Relaxed structures: F-43m GaP(110) on C2/m AlNbO4(20-1)

4 cells of GaP(110) on 3 of AlNbO4(20-1), with [1-10] along [1-12]; the film is strained by +4.7% and −4.9% in the plane and +0.2% along its normal. The learned potential PET-MAD placed the film on the substrate, for up to three pairs of terminations. DFT then relaxed up to 6 Å on each side of the interface, with the rest of the substrate held and the rest of the film rigid, and the same atoms of each slab alone.

The interface (24 Al, 40 Ga, 24 Nb, 96 O and 40 P atoms), relaxed in r2SCAN+rVV10:
224
Lattice="-1.8774 7.3836 0 -11.2646 0 0 0 0 56" pbc="T T F"
O -11.264 5.112 7.53
O -7.509 5.112 7.53
O -3.754 5.112 7.53
Nb -9.386 5.038 8.249
Nb -5.631 5.038 8.249
Nb -1.876 5.038 8.249
O -9.387 3.496 9.145
O -5.632 3.496 9.145
O -1.877 3.496 9.145
O -9.39 6.371 9.411
O -5.635 6.371 9.411
O -1.881 6.371 9.411
O -11.265 1.669 10.078
O -7.51 1.669 10.078
O -3.755 1.669 10.078
Al -9.387 2.072 10.299
Al -5.632 2.072 10.299
Al -1.877 2.072 10.299
Al -11.264 0.053 10.978
Al -7.509 0.053 10.978
Al -3.754 0.053 10.978
O -9.387 0.377 11.178
O -5.632 0.377 11.178
O -1.877 0.377 11.178
O -9.387 2.94 11.886
O -5.633 2.94 11.886
O -1.878 2.94 11.886
O -9.388 5.833 11.931
O -5.633 5.833 11.931
O -1.878 5.833 11.931
O -11.265 0.974 12.769
O -7.51 0.974 12.769
O -3.755 0.974 12.769
Nb -9.387 4.42 13.027
Nb -5.632 4.42 13.027
Nb -1.877 4.42 13.027
Nb -9.388 1.071 13.318
Nb -5.633 1.071 13.318
Nb -1.878 1.071 13.318
O -11.265 4.503 13.588
O -7.51 4.503 13.588
O -3.755 4.503 13.588
O -9.387 2.557 14.445
O -5.632 2.557 14.445
O -1.877 2.557 14.445
O -11.265 7.04 14.416
O -7.51 7.04 14.416
O -3.755 7.04 14.416
O -9.387 5.062 15.118
O -5.632 5.062 15.118
O -1.877 5.062 15.118
Al -11.265 5.431 15.294
Al -7.51 5.431 15.294
Al -3.755 5.431 15.294
Al -9.387 3.363 16.102
Al -5.632 3.363 16.102
Al -1.877 3.363 16.102
O -11.265 3.732 16.278
O -7.51 3.732 16.278
O -3.755 3.732 16.278
O -9.387 1.754 16.98
O -5.632 1.754 16.98
O -1.877 1.754 16.98
O -11.265 6.237 16.951
O -7.51 6.237 16.951
O -3.755 6.237 16.951
O -9.387 4.29 17.809
O -5.632 4.29 17.809
O -1.877 4.29 17.809
Nb -9.387 0.342 18.084
Nb -5.632 0.342 18.084
Nb -1.877 0.342 18.084
Nb -11.265 4.408 18.361
Nb -7.51 4.408 18.361
Nb -3.755 4.408 18.361
O -11.265 0.459 18.637
O -7.51 0.459 18.637
O -3.755 0.459 18.637
O -11.265 2.995 19.465
O -7.51 2.995 19.465
O -3.755 2.995 19.465
O -11.265 5.896 19.494
O -7.51 5.896 19.494
O -3.755 5.896 19.494
O -9.387 1.018 20.167
O -5.632 1.018 20.167
O -1.877 1.018 20.167
Al -11.265 1.387 20.343
Al -7.51 1.387 20.343
Al -3.755 1.387 20.343
Al -11.265 6.702 21.151
Al -7.51 6.702 21.151
Al -3.755 6.702 21.151
O -9.387 7.071 21.327
O -5.632 7.071 21.327
O -1.877 7.071 21.327
O -11.265 2.193 22.001
O -7.51 2.193 22.001
O -3.755 2.193 22.001
O -11.265 5.094 22.03
O -7.51 5.094 22.03
O -3.755 5.094 22.03
O -9.397 0.242 22.859
O -5.625 0.245 22.855
O -1.875 0.234 22.862
Nb -11.279 3.681 23.13
Nb -7.503 3.681 23.129
Nb -3.744 3.68 23.133
Nb -11.267 0.331 23.426
Nb -7.51 0.347 23.388
Nb -3.753 0.34 23.413
O -9.392 3.773 23.66
O -5.619 3.796 23.681
O -1.883 3.794 23.687
O -9.39 6.294 24.444
O -7.503 1.829 24.532
O -5.626 6.312 24.514
O -11.283 1.804 24.581
O -3.743 1.823 24.564
O -1.884 6.321 24.556
O -11.275 4.382 25.239
O -7.51 4.377 25.222
O -3.741 4.388 25.299
Al -9.4 4.69 25.402
Al -5.625 4.693 25.451
Al -1.863 4.729 25.527
Al -7.526 2.703 26.112
Al -11.255 2.685 26.165
Al -3.751 2.676 26.162
O -9.406 3.09 26.33
O -5.638 3.077 26.355
O -1.859 3.094 26.398
O -9.361 5.723 26.916
O -5.687 5.723 27.038
O -7.633 1.296 27.209
O -1.766 5.804 27.16
O -3.735 1.247 27.317
O -11.208 1.291 27.42
Nb -9.327 7.103 28.025
Nb -5.68 7.062 28.188
Nb -1.933 7.145 28.33
O -7.589 7.144 28.738
O -3.775 7.01 28.831
O -10.941 6.878 29.096
P -5.374 2.428 30.722
P -11.767 4.25 30.752
P -6.117 6.126 30.903
P -10.855 0.616 30.978
Ga -11.018 6.465 30.998
Ga -10.124 2.791 31.299
Ga -3.792 0.953 31.477
Ga -4.64 4.496 31.457
Ga -6.606 1.905 32.719
Ga -7.589 5.632 32.722
P -9.403 7.063 32.699
P -8.419 3.367 32.796
Ga -1.358 3.795 32.901
Ga -0.597 0.088 32.984
P -3.164 5.204 33.045
P -2.306 1.605 33.074
P -10.493 0.603 34.828
P -5.446 2.435 34.775
Ga -9.627 2.843 34.805
P -11.404 4.309 34.837
P -6.365 6.124 34.758
Ga -10.553 6.554 34.754
Ga -3.65 0.991 34.889
Ga -4.561 4.666 34.866
Ga -0.518 0.08 36.741
P -2.311 1.525 36.741
Ga -6.619 1.926 36.741
P -8.412 3.37 36.741
Ga -1.456 3.772 36.741
P -3.249 5.216 36.741
Ga -7.558 5.618 36.741
P -9.351 7.062 36.741
P -10.524 0.602 38.665
Ga -3.568 1.003 38.666
P -5.361 2.448 38.665
Ga -9.67 2.849 38.666
P -11.463 4.293 38.665
Ga -4.507 4.695 38.666
P -6.3 6.139 38.665
Ga -10.609 6.541 38.666
Ga -0.518 0.08 40.59
P -2.311 1.525 40.59
Ga -6.619 1.926 40.59
P -8.412 3.37 40.59
Ga -1.456 3.772 40.59
P -3.249 5.216 40.59
Ga -7.558 5.618 40.59
P -9.351 7.062 40.59
P -10.524 0.602 42.515
Ga -3.568 1.003 42.515
P -5.361 2.448 42.515
Ga -9.67 2.849 42.515
P -11.463 4.293 42.515
Ga -4.507 4.695 42.515
P -6.3 6.139 42.515
Ga -10.609 6.541 42.515
Ga -0.528 0.069 44.414
Ga -6.63 1.915 44.414
Ga -1.467 3.761 44.414
Ga -7.568 5.607 44.414
P -2.33 1.514 44.452
P -8.432 3.36 44.452
P -3.269 5.206 44.452
P -9.371 7.052 44.452
P -10.528 0.602 46.346
P -5.365 2.448 46.346
P -11.467 4.294 46.346
P -6.304 6.139 46.346
Ga -3.568 1.011 46.431
Ga -9.67 2.857 46.431
Ga -4.507 4.702 46.431
Ga -10.609 6.548 46.431
Ga -6.989 1.794 47.876
Ga -1.826 3.64 47.876
Ga -7.927 5.486 47.876
Ga -2.764 7.332 47.876
P -2.463 1.489 48.486
P -8.564 3.335 48.486
P -3.401 5.181 48.486
P -9.503 7.027 48.486

The strained slab of F-43m GaP(110) alone (40 Ga and 40 P atoms), relaxed in r2SCAN+rVV10:
80
Lattice="-1.8774 7.3836 0 -11.2646 0 0 0 0 30.72" pbc="T T F"
P -10.67 0.586 6.49
P -5.508 2.432 6.49
P -11.609 4.277 6.49
P -6.446 6.124 6.49
Ga -3.933 0.891 7.111
Ga -10.034 2.736 7.111
Ga -4.871 4.583 7.11
Ga -10.973 6.428 7.111
Ga -0.506 0.091 8.543
Ga -6.607 1.937 8.543
Ga -1.445 3.783 8.543
Ga -7.546 5.629 8.543
P -2.305 1.539 8.634
P -8.407 3.385 8.634
P -3.244 5.231 8.634
P -9.345 7.076 8.634
P -10.541 0.599 10.528
P -5.378 2.445 10.528
P -11.479 4.29 10.528
P -6.316 6.136 10.528
Ga -3.573 0.996 10.568
Ga -9.675 2.842 10.568
Ga -4.512 4.688 10.568
Ga -10.614 6.534 10.568
Ga -0.513 0.087 12.473
P -2.306 1.531 12.473
Ga -6.615 1.933 12.473
P -8.408 3.377 12.473
Ga -1.452 3.778 12.473
P -3.245 5.223 12.473
Ga -7.554 5.624 12.473
P -9.347 7.069 12.473
P -10.52 0.608 14.398
Ga -3.564 1.01 14.398
P -5.357 2.454 14.398
Ga -9.666 2.855 14.398
P -11.459 4.3 14.398
Ga -4.503 4.701 14.398
P -6.296 6.146 14.398
Ga -10.605 6.547 14.398
Ga -0.513 0.087 16.322
P -2.306 1.531 16.322
Ga -6.615 1.933 16.322
P -8.408 3.377 16.322
Ga -1.452 3.778 16.322
P -3.245 5.223 16.322
Ga -7.554 5.624 16.322
P -9.347 7.069 16.322
P -10.52 0.608 18.247
Ga -3.564 1.01 18.247
P -5.357 2.454 18.247
Ga -9.666 2.855 18.247
P -11.459 4.3 18.247
Ga -4.503 4.701 18.247
P -6.296 6.146 18.247
Ga -10.605 6.547 18.247
Ga -0.524 0.075 20.146
Ga -6.625 1.921 20.146
Ga -1.462 3.767 20.146
Ga -7.564 5.613 20.146
P -2.326 1.52 20.184
P -8.428 3.366 20.184
P -3.265 5.212 20.184
P -9.366 7.058 20.184
P -10.524 0.608 22.078
P -5.361 2.454 22.078
P -11.463 4.3 22.078
P -6.3 6.146 22.078
Ga -3.564 1.017 22.164
Ga -9.666 2.863 22.164
Ga -4.503 4.709 22.164
Ga -10.604 6.554 22.164
Ga -6.984 1.8 23.608
Ga -1.821 3.646 23.608
Ga -7.923 5.492 23.608
Ga -2.76 7.338 23.608
P -2.458 1.495 24.218
P -8.56 3.341 24.218
P -3.397 5.187 24.218
P -9.499 7.033 24.218
